Relaxed structures: amorphous Zn57In30W13 oxide

A learned potential made each cell by melting and quenching, and DFT then relaxed it at 0 K.

A cell of the glass, with its volume free (In12O56W5Zn23), relaxed in r2SCAN+rVV10:
96
Lattice="10.8249 0 0 0 10.8249 0 0 0 10.8249" pbc="T T T"
Zn 6.537 1.838 0.018
O 4.953 5.886 0.044
O 9.704 7.623 0.104
O 3.522 0.992 0.324
Zn 9.137 3.511 0.461
O 6.547 8.349 0.543
O 8.407 1.685 0.736
O 2.22 3.323 1.042
O 7.548 4.643 1.004
Zn 2.044 8.992 1.029
W 5.256 7.237 1.136
O 5.396 2.608 1.331
O 3.761 8.133 1.328
O 9.37 10.018 1.336
Zn 1.345 5.053 1.454
O 10.351 4.378 1.689
O 0.792 7.551 1.692
In 1.51 1.515 1.78
W 9.83 8.331 1.779
Zn 4.447 1.017 1.962
O 2.127 10.43 2.26
Zn 8.988 5.365 2.44
O 8.509 7.324 2.543
In 6.361 3.968 2.633
O 5.695 6.48 2.709
In 8.515 1.067 2.797
O 10.581 1.205 3.131
O 2.035 5.469 3.179
O 10.563 8.828 3.493
O 7.664 10.198 3.584
In 1.344 7.323 3.743
O 4.699 0.521 3.773
O 1.953 2.159 3.85
O 7.36 2.443 3.887
O 4.789 3.802 3.883
Zn 3.049 10.293 3.909
O 7.779 5.135 3.957
In 7.117 7.084 4.257
O 3.051 8.36 4.309
In 2.844 4.108 4.448
Zn 9.162 9.552 4.626
O 5.558 8.492 4.69
Zn 6.183 10.35 4.747
W 0.546 1.374 4.91
In 5.16 2.175 5.142
O 0.016 6.601 5.092
O 10.746 3.069 5.237
Zn 7.947 3.739 5.347
O 1.781 10.815 5.283
O 9.834 0.367 5.392
O 3.196 6.067 5.573
W 4.169 7.56 5.628
O 8.292 8.105 5.687
Zn 10.769 4.918 5.754
O 3.476 2.988 6.103
O 5.765 6.48 6.125
O 5.802 0.509 6.442
Zn 10.195 7.696 6.441
O 6.381 3.323 6.506
O 9.101 4.454 6.75
O 0.758 1.446 7.046
O 3.67 8.611 6.97
Zn 1.958 9.979 7.073
O 0.179 9.278 7.253
O 1.067 4.463 7.381
Zn 5.5 4.782 7.415
In 7.273 7.359 7.437
Zn 2.631 2.118 7.547
Zn 9.822 10.803 7.457
In 10.246 2.917 7.655
O 8.758 1.505 7.944
In 6.724 1.819 7.944
Zn 4.905 10.221 7.915
O 3.167 0.262 8.125
O 9.315 7.15 8.133
O 3.913 5.552 8.21
O 1.449 6.986 8.163
O 6.213 8.831 8.318
Zn 8.995 5.295 8.599
W 2.172 5.387 8.579
O 7.03 5.597 8.559
O 2.587 3.318 9.097
In 10.806 8.28 9.211
O 9.286 9.945 9.308
O 5.779 3.113 9.419
O 6.284 0.428 9.539
O 9.982 3.876 9.546
Zn 2.288 0.239 9.896
In 7.363 9.536 9.863
O 1.477 9.343 10.098
Zn 6.459 4.766 10.205
Zn 0.986 3.269 10.279
O 1.722 5.494 10.323
Zn 9.751 0.495 10.601
O 0.619 1.335 10.612
Zn 3.868 2.886 10.621

A cell of the glass, with its volume free (In12O59W6Zn23), relaxed in r2SCAN+rVV10:
100
Lattice="10.8782 0 0 0 10.8782 0 0 0 10.8782" pbc="T T T"
O 9.293 1.219 0.083
Zn 6.301 7.689 0.134
O 4.788 3.102 0.216
Zn 2.961 2.723 0.603
Zn 3.809 10.161 0.653
O 6.744 5.882 0.762
O 2.415 8.762 0.758
O 6.619 0.259 1.179
O 9.861 6.407 1.167
O 10.255 9.201 1.161
O 10.262 3.715 1.311
In 3.515 7.026 1.319
O 5.038 8.6 1.33
Zn 5.431 1.741 1.378
W 0.528 5.107 1.444
Zn 10.166 0.2 1.486
O 3.48 0.98 1.646
In 8.4 2.706 1.623
O 1.975 3.93 1.843
Zn 1.036 8.868 2.135
O 1.595 6.596 2.211
O 1.063 0.202 2.397
Zn 9.331 7.904 2.353
O 6.467 3.06 2.527
In 6.415 5.16 2.69
O 4.354 5.756 2.728
In 6.256 9.675 2.693
O 9.054 1.191 2.863
Zn 3.18 4.248 3.329
W 2.519 0.903 3.358
O 8.416 4.435 3.528
O 10.865 5.093 3.533
O 8.049 8.764 3.479
O 10.855 8.193 3.738
O 3.562 2.394 3.763
O 5.931 0.548 3.882
O 3.299 10.389 4.029
Zn 10.386 1.262 4.198
Zn 5.638 2.429 4.337
O 5.374 8.655 4.393
Zn 7.763 0.604 4.517
O 6.446 6.143 4.488
In 1.195 6.592 4.49
O 1.327 1.388 4.741
In 4.351 6.761 4.741
W 9.567 4.607 4.896
O 2.725 5.193 4.932
O 2.644 7.923 5.038
Zn 7.042 7.904 5.054
In 9.705 9.012 5.228
O 10.204 2.999 5.348
O 9.393 0.111 5.379
O 5.122 3.869 5.45
Zn 4.834 10.275 5.379
O 7.269 2.093 5.922
O 10.525 5.99 5.871
Zn 6.424 4.997 6.201
O 6.644 10.454 6.215
Zn 3.423 3.918 6.272
O 8.333 4.877 6.278
O 8.364 7.968 6.442
Zn 0.693 2.123 6.511
Zn 2.592 8.874 6.645
O 0.551 9.457 6.613
O 5.086 6.634 6.76
O 3.711 10.404 6.997
W 6.706 1.06 7.314
O 2.328 2.71 7.265
O 5.128 1.767 7.679
Zn 9.615 5.747 7.665
O 3.048 5.249 7.923
O 10.693 1.141 7.96
W 0.071 10.16 8.22
O 10.497 4.072 8.341
O 3.257 7.989 8.33
In 7.704 8.369 8.377
In 3.163 1.151 8.542
W 4.478 6.306 8.526
Zn 4.759 9.516 8.55
O 6.622 10.301 8.607
O 7.827 1.656 8.655
O 5.78 5.026 8.681
O 9.197 10.002 8.682
In 1.616 4.12 8.904
O 8.853 6.662 9.136
O 5.77 7.766 9.073
O 1.622 10.538 9.113
O 0.252 8.461 9.169
In 9.543 2.568 9.359
Zn 2.1 8.56 9.749
O 1.994 2.388 9.913
O 4.234 10.841 9.856
O 3.94 6.268 10.314
In 7.699 10.807 10.326
Zn 6.121 4.191 10.397
Zn 9.802 8.034 10.505
O 8.072 3.704 10.607
O 1.054 5.35 10.616
O 7.901 8.714 10.646
Zn 8.521 5.604 10.754

A cell of the glass, with its volume free (In12O56W5Zn23), relaxed in r2SCAN+rVV10:
96
Lattice="10.7467 0 0 0 10.7467 0 0 0 10.7467" pbc="T T T"
In 3.348 3.505 0.108
O 8.02 8.963 0.071
Zn 0.891 0.849 0.329
In 6.65 4.709 0.405
O 8.475 5.949 0.494
O 2.11 10.036 0.545
O 8.238 3.242 0.59
O 5.253 3.241 0.874
O 9.804 0.576 1.071
O 2.007 2.262 1.111
O 4.308 0.549 1.15
O 10.579 4.493 1.194
O 10.328 8.537 1.371
W 3.978 9.426 1.525
Zn 6.077 1.457 1.631
O 3.119 4.742 1.776
In 10.239 6.513 1.768
Zn 8.676 9.667 1.794
O 2.879 7.979 1.881
Zn 1.19 9.232 2.214
Zn 8.673 4.175 2.359
In 1.205 3.808 2.51
O 7.457 0.423 2.551
Zn 3.101 1.426 2.647
O 6.692 4.957 2.624
O 5.285 9.19 2.727
Zn 9.166 1.335 2.812
Zn 2.814 6.412 2.898
In 4.804 4.141 2.992
O 2.659 10.317 3.114
O 1.023 5.826 3.23
O 4.931 2.089 3.301
O 9.1 5.823 3.427
O 9.722 3.004 3.61
O 10.226 0.057 3.842
O 8.505 8.835 3.763
O 2.199 2.679 3.904
Zn 7.367 6.353 3.911
Zn 6.77 9.848 3.864
O 0.637 8.329 4.018
O 4.074 5.715 4.146
Zn 10.622 6.103 4.749
O 7.459 2.623 4.773
W 10.07 9.29 4.805
Zn 2.319 10.451 4.978
In 5.495 1.71 5.243
O 6.569 7.135 5.417
Zn 1.417 2.942 5.526
W 8.995 3.31 5.451
O 10.73 4.231 5.629
O 6.375 10.511 5.638
O 9.677 7.405 5.848
O 3.792 0.54 5.925
In 4.735 6.246 5.949
O 0.752 10.114 5.997
O 5.082 3.712 6.052
O 8.289 4.715 6.323
O 8.981 9.859 6.321
O 9.351 1.969 6.615
In 7.786 8.154 6.771
Zn 4.832 9.721 6.791
Zn 7.696 0.58 6.954
O 4.066 7.938 6.952
O 1.442 2.061 7.194
Zn 9.588 5.974 7.347
O 6.269 1.925 7.356
O 1.152 6.454 7.364
Zn 3.084 1.24 7.6
In 10.599 0.369 7.656
W 5.495 3.551 7.913
O 4.807 5.347 7.883
O 6.278 8.908 8.124
Zn 0.671 3.206 8.525
O 8.717 7.383 8.514
O 3.738 10.536 8.637
O 8.618 0.149 8.667
O 10.399 4.797 8.693
O 4.168 2.676 8.908
In 4.812 7.441 8.89
O 0.589 9.588 8.858
O 6.856 4.014 8.958
W 1.438 6.138 9.053
O 2.162 4.478 9.406
O 10.725 1.701 9.478
O 2.762 7.332 9.457
Zn 2.389 9.389 9.474
Zn 6.979 9.979 9.548
Zn 4.762 0.702 9.945
In 9.897 8.691 9.929
Zn 7.534 7.198 10.114
O 0.256 6.844 10.214
In 8.681 1.501 10.29
Zn 9.504 4.528 10.338
O 5.81 6.418 10.342
O 6.594 0.916 10.422
O 4.708 8.932 10.702

A cell of the glass, with its volume free (In12O56W5Zn23), relaxed in r2SCAN+rVV10:
96
Lattice="10.6546 0 0 0 10.6546 0 0 0 10.6546" pbc="T T T"
O 9.528 5.537 0.144
Zn 4.437 6.677 0.207
Zn 9.243 2.195 0.339
W 7.808 6.411 0.383
Zn 2.06 8.876 0.397
W 0.551 4.641 0.84
In 8.803 9.429 0.808
O 4.592 2.788 0.886
O 6.163 7.303 0.98
O 4.347 10.033 1.008
O 7.564 2.263 1.416
O 2.102 3.898 1.478
Zn 3.915 1.055 1.657
O 1.917 1.129 1.814
O 7.426 5.163 1.802
Zn 0.057 7.763 1.811
O 8.729 7.425 1.923
O 10.12 3.436 1.993
O 4.208 5.723 1.951
Zn 5.52 9.002 2.005
O 0.583 5.928 2.175
O 1.937 8.35 2.248
O 7.3 9.721 2.315
O 10.089 9.567 2.504
Zn 7.072 0.894 2.695
In 4.347 3.76 2.694
In 8.1 3.596 3.032
Zn 3.087 7.042 3.034
In 1.262 2.601 3.142
In 6.14 6.301 3.055
O 5.214 1.491 3.247
In 1.258 10.145 3.307
O 4.806 7.901 3.479
Zn 8.537 8.605 3.663
O 6.038 4.311 3.848
O 3.27 10.524 3.927
Zn 10.544 5.712 3.967
O 8.1 1.775 4.074
O 3.2 2.911 4.255
O 0.553 1.182 4.473
O 0.984 4.221 4.481
O 3.096 5.78 4.599
O 9.013 4.612 4.655
O 7.196 7.298 4.656
W 4.524 0.759 4.851
O 10.103 7.194 5.023
O 1.308 8.949 5.142
O 5.654 10.055 5.233
Zn 5.398 8.05 5.29
O 9.218 9.627 5.284
Zn 10.137 3.162 5.56
W 2.616 4.401 5.642
Zn 6.069 3.723 5.666
In 8.07 0.744 5.806
O 5.741 1.855 5.976
In 8.438 6.219 6.033
O 3.294 0.896 6.309
Zn 1.321 0.997 6.257
W 10.574 8.729 6.259
O 4.182 3.936 6.474
O 1.393 2.988 6.555
O 9.099 2.245 6.879
O 7.065 4.862 6.897
O 2.087 5.418 7.096
O 4.832 7.926 7.105
O 9.217 7.745 7.327
O 0.183 10.354 7.263
O 7.564 10.318 7.468
O 1.09 7.852 7.649
Zn 5.84 9.537 7.555
In 4.311 1.987 7.821
O 9.912 5.035 7.879
Zn 8.392 3.771 8.006
In 3.08 7.145 8.041
Zn 5.739 5.087 8.289
In 0.984 3.892 8.398
O 5.074 0.25 8.646
Zn 8.188 0.889 8.7
O 5.436 3.256 8.966
In 10.261 6.867 8.979
O 2.637 2.694 9.095
O 4.139 5.641 9.217
Zn 0.258 10.033 9.203
O 8.052 2.61 9.466
O 7.074 5.47 9.706
Zn 3.965 9.983 9.78
O 3.419 8.066 9.907
O 1.994 10.504 9.89
O 1.289 5.452 9.995
O 8.229 7.913 10.033
Zn 3.828 3.894 10.082
O 9.408 0.294 10.193
O 0.249 3.023 10.268
O 0.159 8.345 10.426
Zn 1.721 1.634 10.538
Zn 6.413 2.759 10.564

A cell of the glass, with its volume free (In12O59W6Zn23), relaxed in r2SCAN+rVV10:
100
Lattice="10.8648 0 0 0 10.8648 0 0 0 10.8648" pbc="T T T"
O 8.223 0.143 0.219
O 3.907 1.683 0.516
O 1.524 2.84 0.497
O 2.969 5.012 0.653
In 9.166 7.371 0.677
Zn 5.861 8.674 1.02
Zn 2.865 10.816 1.033
O 2.462 7.639 1.124
W 3.266 3.286 1.246
O 7.917 5.685 1.304
O 5.074 3.744 1.514
O 7.708 8.662 1.489
In 1.167 5.943 1.682
Zn 0.166 2.126 1.751
In 7.387 2.374 1.801
O 4.907 7.025 1.769
O 4.281 9.61 1.898
O 1.441 0.645 2.096
O 9.287 1.554 2.172
In 6.112 5.385 2.302
In 8.35 10.459 2.339
O 10.272 6.92 2.426
O 0.171 4.217 2.532
O 6.623 0.705 2.791
Zn 9.214 5.027 2.859
O 2.828 3.137 2.961
W 3.438 7.875 2.961
O 7.517 3.899 3.145
Zn 4.942 10.808 3.22
O 2.686 6.269 3.391
O 2.115 8.984 3.39
O 9.761 9.807 3.673
Zn 9.26 7.877 3.791
In 0.764 10.616 3.762
In 1.193 3.685 4.284
O 5.577 5.514 4.288
O 8.527 6.118 4.42
O 4.574 8.207 4.36
O 7.476 8.693 4.462
O 0.427 1.706 4.695
O 4.381 0.369 4.974
Zn 7.088 4.024 5.012
Zn 4.06 4.828 5.158
O 10.232 3.94 5.316
In 6.651 6.981 5.271
O 8.141 2.294 5.465
Zn 8.388 9.99 5.475
Zn 5.911 1.509 5.682
O 1.339 9.814 5.71
O 2.479 4.079 5.798
O 10.094 7.971 5.769
W 9.85 2.017 5.949
O 5.431 3.319 5.945
Zn 5.248 9.494 5.909
O 9.743 0.23 6.202
In 9.43 5.614 6.226
Zn 2.994 0.059 6.278
O 6.735 10.759 6.271
O 2.099 7.181 6.378
O 7.333 5.352 6.648
W 0.765 8.354 6.604
O 4.534 5.569 7.023
O 5.991 7.926 7.033
O 3.784 9.436 7.331
Zn 2.791 2.995 7.395
O 2.152 1.215 7.498
Zn 3.986 7.461 7.487
O 10.235 2.612 7.584
O 10.821 6.295 7.586
W 5.718 4.269 7.788
O 7.101 3.12 7.939
Zn 1.887 5.713 7.922
Zn 6.887 -0.001 8.14
O 0.614 9.064 8.272
O 8.6 0.822 8.569
O 4.501 3.159 8.582
O 1.79 4.027 8.674
Zn 1.583 0.05 8.826
In 6.884 7.487 8.84
O 8.228 9.22 8.866
O 2.83 7.02 9.09
Zn 8.413 2.588 9.197
O 6.083 5.375 9.234
Zn 4.299 9.692 9.243
Zn 10.179 5.613 9.261
O 5.561 0.23 9.395
In 0.473 2.789 9.521
O 8.475 6.53 9.677
O 10.85 0.715 9.799
W 9.273 10.438 9.809
O 9.601 3.893 9.985
Zn 5.37 1.974 10.058
O 5.3 8.127 10.066
In 1.379 8.199 10.23
O 2.564 9.965 10.168
Zn 7.652 4.795 10.462
O 7.042 2.86 10.685
O 0.235 6.486 10.712
O 10.288 9.137 10.746
Zn 3.91 6.711 10.759
